Relaxed structures from a DFT study of Co at the coincidence interface of Ir(111) with Si-terminated 3C-SiC(111)

They can include metastable forms and reference structures, such as a clean host or a free molecule. Learned potentials proposed many of the starting structures, and made any amorphous part.

A slab (C36CoIr72Si36, net moment 5.8 μB), relaxed in r2SCAN with the first 30 atoms held:
145
Lattice="8.1561 4.7089 0 -8.1561 4.7089 0 0 0 34.1" pbc="T T F"
Si -2.704 1.57 14.015
Si -0.006 3.127 14.015
Si -2.704 4.686 14.015
Si 2.734 4.686 14.015
Si -5.423 6.279 14.015
Si 0.014 6.279 14.015
Si -2.725 7.836 14.015
Si 2.713 7.836 14.015
Si 0.015 9.395 14.015
C -1.805 3.128 14.529
C 3.633 3.128 14.529
C 0.914 7.837 14.529
C 0.914 1.558 14.646
C -4.523 4.697 14.616
C 0.914 4.697 14.616
C 6.351 4.697 14.616
C -1.805 6.267 14.646
C 3.633 6.267 14.646
Ir -0.451 0.755 16.574
Ir -4.536 3.142 16.574
Ir -1.805 3.128 16.617
Ir 0.901 3.142 16.574
Ir 3.633 3.128 16.617
Ir -5.864 5.487 16.574
Ir -3.17 5.464 16.574
Ir -0.426 5.486 16.574
Ir 2.267 5.464 16.574
Ir 5.011 5.486 16.574
Ir 0.914 7.837 16.617
Ir -1.818 7.851 16.574
Co 0.919 1.567 5.019
Si 0.031 0.03 6.471
Si 2.682 1.561 6.478
Si 0.033 3.092 6.478
Si -2.716 4.69 6.524
Si 2.719 4.687 6.477
Si 0.016 6.268 6.532
Si 5.447 6.268 6.484
Si -2.714 7.845 6.533
Si 2.726 7.839 6.484
C -1.796 3.127 7.064
C 3.631 3.12 7.069
C -4.529 4.705 7.067
C 0.908 4.692 7.073
C 6.361 4.7 7.069
C -1.805 6.267 7.072
C 3.63 6.262 7.068
C 0.911 7.847 7.065
C 0.915 1.56 7.228
Si 0.914 1.559 9.045
Si -1.8 3.124 8.982
Si 3.629 3.126 8.984
Si -4.529 4.7 8.986
Si 0.914 4.694 8.988
Si 6.356 4.702 8.986
Si -1.805 6.267 8.995
Si 3.631 6.265 8.979
Si 0.915 7.843 8.982
C -0.908 1.561 9.617
C -3.615 3.128 9.586
C 1.827 3.136 9.618
C -6.333 4.689 9.617
C -0.9 4.694 9.593
C 4.539 4.695 9.588
C -3.62 6.269 9.593
C 1.818 6.271 9.588
C -0.895 7.838 9.591
Si -0.907 1.56 11.507
Si -3.616 3.127 11.493
Si 1.825 3.135 11.508
Si -6.333 4.69 11.507
Si -0.899 4.695 11.498
Si 4.538 4.697 11.494
Si -3.619 6.268 11.498
Si 1.82 6.269 11.494
Si -0.896 7.838 11.497
C 0.017 3.127 12.108
C -8.153 4.707 12.107
C -2.716 4.707 12.102
C 2.724 4.711 12.108
C -5.435 6.259 12.108
C 0.002 6.259 12.102
C 5.435 6.259 12.108
C -2.701 7.836 12.102
C 2.739 7.832 12.108
Ir -4.526 4.696 18.726
Ir 0.911 4.696 18.727
Ir 6.348 4.696 18.726
Ir -3.174 2.333 18.791
Ir -0.434 2.338 18.792
Ir 2.263 2.333 18.791
Ir -7.248 4.71 18.791
Ir -1.811 4.71 18.791
Ir 3.626 4.71 18.791
Ir -3.153 7.047 18.792
Ir -0.455 7.042 18.791
Ir 2.284 7.047 18.792
Ir -1.805 1.557 20.984
Ir 0.914 1.558 21.019
Ir -5.88 3.913 20.983
Ir -3.165 3.913 20.985
Ir -0.443 3.913 20.984
Ir 2.273 3.913 20.985
Ir 4.994 3.913 20.984
Ir -4.524 6.266 20.985
Ir -1.805 6.266 21.019
Ir 0.914 6.266 20.984
Ir 3.633 6.266 21.019
Ir -0.446 8.622 20.985
Ir -0.447 0.774 23.223
Ir -4.521 3.128 23.223
Ir -1.804 3.128 23.227
Ir 0.916 3.128 23.223
Ir 3.633 3.127 23.227
Ir -5.883 5.48 23.223
Ir -3.166 5.483 23.223
Ir -0.445 5.48 23.223
Ir 2.272 5.483 23.223
Ir 4.992 5.48 23.223
Ir -1.802 7.837 23.223
Ir 0.914 7.836 23.227
Ir -3.163 2.343 25.433
Ir -0.445 2.343 25.433
Ir 2.274 2.343 25.433
Ir -7.242 4.697 25.433
Ir -4.523 4.697 25.428
Ir -1.804 4.697 25.433
Ir 0.914 4.697 25.428
Ir 3.633 4.697 25.433
Ir 6.352 4.697 25.428
Ir -3.163 7.052 25.433
Ir -0.444 7.052 25.433
Ir 2.274 7.052 25.433
Ir -1.805 1.557 27.603
Ir 0.915 1.558 27.603
Ir -5.88 3.912 27.602
Ir -3.163 3.913 27.602
Ir -0.443 3.912 27.602
Ir 2.274 3.913 27.602
Ir 4.994 3.912 27.602
Ir -4.523 6.266 27.603
Ir -1.804 6.267 27.603
Ir 0.914 6.266 27.603
Ir 3.634 6.267 27.603
Ir -0.445 8.622 27.602
